Relaxed surfaces of LuAg3Sb2S6 (R3)

Miller indices refer to the conventional cell with roughly a = 7.0 Å, c = 21.9 Å. A slab's termination, or an adsorbate's site, needn't be the most stable one. Unless it was free, the lattice is the bulk crystal's, which may come from another functional.

A (10-11) slab (6 Ag, 2 Lu, 12 S and 4 Sb atoms), relaxed in r2SCAN+rVV10 with the first 9 atoms held:
24
Lattice="6.9906 0 0 -3.4953 7.5674 0 0 0 26.4085" pbc="T T F"
Ag 5.064 2.17 10.99
Lu 0 5.951 11.064
S 4.735 4.501 11.195
S 2.165 0.309 12.387
Sb 3.495 6.69 12.954
S 0.902 5.126 13.455
Ag 0.028 3.047 14.159
S 6.107 0.901 14.526
Sb 0 6.94 14.978
S 4.665 3.057 8.074
Ag 3.18 1.334 8.714
S -1.001 6.665 8.803
Sb 3.73 5.048 9
S 1.373 4.111 9.759
S 2.271 7.459 11.006
Ag 1.826 2.307 11.174
S -1.979 5.731 15.985
Ag 1.457 3.765 16.551
Lu 0.196 0.327 16.735
Ag -1.375 3.471 16.702
S 2.498 1.587 17.039
S 1.599 6.209 17.126
S 5.905 1.811 18.514
Sb 3.989 0.324 18.633

A (11-23) slab (12 Ag, 4 Lu, 24 S and 8 Sb atoms), relaxed in r2SCAN+rVV10 with the first 21 atoms held:
48
Lattice="8.3356 0 0 2.9313 11.7479 0 0 0 26.8574" pbc="T T F"
Ag 2.778 0.274 11.171
S 1.188 3.834 11.175
Lu 8.334 6.24 11.322
Sb 9.232 10.176 11.283
Sb 7.539 2.279 11.412
Ag 4.093 6.135 11.468
S 7.206 8.669 11.517
S 5.032 0.556 11.821
S 6.071 4.925 11.924
Ag 2.754 3.669 12.933
S 7.708 2 13.924
S 8.783 6.394 13.968
Ag 2.778 6.514 14.323
S 9.524 10.074 14.327
Sb 6.3 4.668 14.435
Lu 5.402 0.732 14.474
Ag 1.162 0.627 14.62
Sb 7.539 8.518 14.564
S 4.275 3.161 14.669
S 5.032 6.796 14.973
S 6.071 11.165 15.076
S 4.198 9.287 7.97
S 2.409 1.305 8.126
Sb 2.341 7.585 8.383
Sb 1.131 3.603 8.459
S 3.556 5.483 8.45
S 7.412 2.255 8.563
Lu 3.272 11.658 8.712
Ag 7.192 11.731 8.672
S 8.161 5.953 8.768
S 9.181 10.442 8.803
Ag 5.813 5.977 8.881
Ag 5.755 9.08 9.71
S 2.287 7.631 10.908
S 0.429 0.053 11.293
Ag 2.698 9.682 16.105
S 5.801 0.993 17.092
Ag 8.154 1.442 17.066
S 7.572 8.26 17.09
Ag 9.714 7.166 17.178
Sb 4.511 3.135 17.381
Ag 9.079 4.344 17.528
Lu 5.169 6.958 17.474
S 6.574 4.664 17.58
Sb 6.082 11.072 17.564
S 2.061 1.569 17.804
S 2.98 5.553 17.906
S 4.203 9.427 17.915

A (0001) slab (12 Ag, 4 Lu, 24 S and 8 Sb atoms), relaxed in r2SCAN+rVV10 with the first 18 atoms held:
48
Lattice="6.9906 0 0 0 12.1081 0 0 0 29.8267" pbc="T T F"
S 2.612 0.028 12.747
S 5.66 2.248 12.747
S 2.214 3.778 12.747
S 6.107 6.082 12.747
S 2.165 8.302 12.747
S 5.709 9.832 12.747
Ag 1.569 3.098 14.913
Ag 5.394 3.147 14.913
Ag 0.028 5.864 14.913
Ag 1.898 9.201 14.913
Ag 5.064 9.152 14.913
Ag 3.524 11.918 14.913
S 1.239 2.278 17.105
S 4.849 3.842 17.105
S 0.902 5.988 17.105
S 4.735 8.332 17.105
S 1.353 9.896 17.105
S 4.398 12.042 17.105
Ag 1.523 8.084 9.01
Ag 6.144 6.542 9.07
Ag 6.073 9.602 9.054
S 1.46 5.531 9.449
S 4.111 8.044 9.486
S 1.405 10.579 9.48
S 4.813 4.345 9.671
S 4.881 11.864 9.691
S 0.932 1.977 9.785
Sb 6.983 0.111 11.025
Sb 3.447 5.906 10.979
Lu 3.479 10.156 11.13
Lu 6.982 3.959 11.19
Sb 3.434 1.987 11.398
Sb 6.987 8.078 11.669
Sb 6.969 4.032 18.289
Sb 3.54 10.087 18.386
Lu 6.981 8.094 18.623
Lu 3.512 2.01 18.688
Sb 6.908 12.094 18.782
Sb 3.592 6.067 19.058
S 6.128 10.138 20.091
S 2.065 0.338 20.204
S 5.636 1.623 20.187
S 2.05 7.621 20.336
S 5.593 6.597 20.358
S 2.947 4.019 20.463
Ag 0.893 2.579 20.831
Ag 0.748 5.373 20.801
Ag 1.676 10.022 20.796

A (10-14) slab (9 Ag, 3 Lu, 18 S and 6 Sb atoms), relaxed in r2SCAN+rVV10 with the first 14 atoms held:
36
Lattice="6.9906 0 0 0 10.8789 0 0 0 27.3833" pbc="T T F"
Ag 5.394 3.118 11.646
Ag 1.569 3.154 11.679
S 4.398 6.971 12.173
Sb 3.495 9.319 12.486
S 2.214 1.198 12.83
S 1.353 8.564 13.612
Lu 0 10.878 13.772
S 5.66 2.333 13.856
Ag 3.524 5.594 13.883
S 4.735 9.724 14.66
Sb 3.495 1.636 14.97
S 2.612 3.98 15.344
Ag 1.898 7.61 15.705
Ag 5.064 7.647 15.737
S 1.151 2.334 8.16
Sb 0.111 4.436 8.301
S 5.723 7.598 8.669
S 2.193 8.431 9.239
S 4.936 3.963 9.448
Ag 4.345 9.623 9.66
Lu 3.72 6.312 9.802
Ag 0.163 1.13 9.901
S 1.338 5.175 10.394
Sb 0.21 7.849 10.627
S 6.253 10.301 11.233
S 0.946 0.617 16.179
Sb 6.965 2.921 16.771
S 5.601 5.728 17.058
Ag 0.539 9.547 17.488
Lu 3.3 4.424 17.723
S 4.8 2.202 17.87
S 2.144 6.875 17.973
Ag 5.101 10.699 18.215
S 1.237 3.352 18.818
Sb 6.912 6.441 19.032
S 6.113 8.732 19.288

A (11-26) slab (15 Ag, 5 Lu, 30 S and 10 Sb atoms), relaxed in r2SCAN+rVV10 with the first 16 atoms held:
60
Lattice="10.8789 0 0 -4.4921 11.244 0 0 0 27.6191" pbc="T T F"
S 4.228 8.178 11.683
Ag 7.489 6.175 12.429
Ag 9.541 0.423 12.667
S -0.42 4.249 13.465
Sb 0.335 6.653 13.742
S -2.013 7.608 13.708
S 0.74 0.505 13.79
Lu 1.893 2.93 13.804
Ag 5.013 8.727 13.84
S 3.092 5.334 13.884
S 1.383 9.523 13.919
Sb -0.961 10.481 13.949
S 4.228 1.659 14.206
Ag 2.997 10.9 14.952
Ag 5.049 5.148 15.19
S 5.967 8.974 15.988
S 4.4 6.012 8.663
S 5.399 2.448 8.77
S 2.728 9.549 8.771
Sb 8.235 0.576 9.011
S 9.027 3.762 9.24
S 10.631 -0.001 9.298
Sb 5.175 8.249 9.268
Lu 6.592 4.703 9.433
S 7.507 7.164 9.792
Ag 0.189 2.408 10.016
Ag -1.018 5.877 10.199
Ag -1.895 8.89 10.367
Sb 4.795 1.993 11.03
S -0.517 10.687 11.001
S 2.355 3.019 11.141
Lu 1.87 9.501 11.243
S 0.862 6.986 11.258
Ag -3.301 11.242 11.334
S 7.525 0.719 11.416
Sb 3.407 5.536 11.359
Ag 8.879 3.534 11.722
S 5.844 4.456 11.878
S 8.927 1.311 15.88
S 7.203 5.107 16.227
Lu -2.6 7.583 16.305
Ag 4.991 2.052 16.403
Sb -0.911 4.038 16.429
S 1.38 2.949 16.499
S -1.472 10.073 16.46
Sb 0.327 0.274 16.594
S -0.154 6.478 16.804
Ag 2.998 4.6 17.084
Ag 0.825 10.317 17.124
Ag 2.011 7.43 17.692
S 4.247 6.244 18.248
Lu 8.124 1.052 18.284
S 2.739 9.834 18.413
Ag -0.686 8.425 18.543
Sb 5.349 8.543 18.484
S 5.822 2.352 18.589
Sb 6.877 4.655 18.656
S 9.184 3.526 18.847
S 7.744 7.65 18.873
S 10.466 0.05 18.957
